Relaxed crystal structures

Mo8Zn56F (F-43m), no spin, relaxed in r2SCAN:
{"group": "F-43m", "cell": {"a": 15.479}, "sites": [["F", "4a", 0, 0, 0], ["Mo", "16e", 0.8732, 0.8732, 0.8732], ["Mo", "16e", 0.3749, 0.3749, 0.3749], ["Zn", "16e", 0.1245, 0.1245, 0.1245], ["Zn", "16e", 0.6256, 0.6256, 0.6256], ["Zn", "24f", 0.14, 0, 0], ["Zn", "24f", 0.3751, 0, 0], ["Zn", "24g", 0.1258, 0.25, 0.25], ["Zn", "24g", 0.6249, 0.25, 0.25], ["Zn", "96i", 0.1267, 0.2511, -0.0002]]}

Mo8Zn55S (Fm-3m), no spin, relaxed in r2SCAN:
{"group": "Fm-3m", "cell": {"a": 15.437}, "sites": [["S", "4a", 0, 0, 0], ["Zn", "4b", 0.5, 0.5, 0.5], ["Zn", "24d", 0, 0.25, 0.25], ["Mo", "24e", 0.2535, 0, 0], ["Mo", "8c", 0.25, 0.25, 0.25], ["Zn", "48h", 0, 0.1242, 0.1242], ["Zn", "48i", 0.5, 0.1255, 0.1255], ["Zn", "96k", 0.1245, 0.1245, 0.2495]]}

Mo8Zn56N (F-43m), no spin, relaxed in r2SCAN:
{"group": "F-43m", "cell": {"a": 15.451}, "sites": [["N", "4a", 0, 0, 0], ["Mo", "16e", 0.8727, 0.8727, 0.8727], ["Mo", "16e", 0.3749, 0.3749, 0.3749], ["Zn", "16e", 0.1275, 0.1275, 0.1275], ["Zn", "16e", 0.625, 0.625, 0.625], ["Zn", "24f", 0.1332, 0, 0], ["Zn", "24f", 0.3754, 0, 0], ["Zn", "24g", 0.1252, 0.25, 0.25], ["Zn", "24g", 0.6242, 0.25, 0.25], ["Zn", "96i", 0.1254, 0.2503, 0.0002]]}

MoZn7 (Fm-3m), relaxed in revTPSS:
{"group": "Fm-3m", "cell": {"a": 7.648}, "sites": [["Mo", "4a", 0, 0, 0], ["Zn", "4b", 0.5, 0.5, 0.5], ["Zn", "24d", 0, 0.25, 0.25]]}
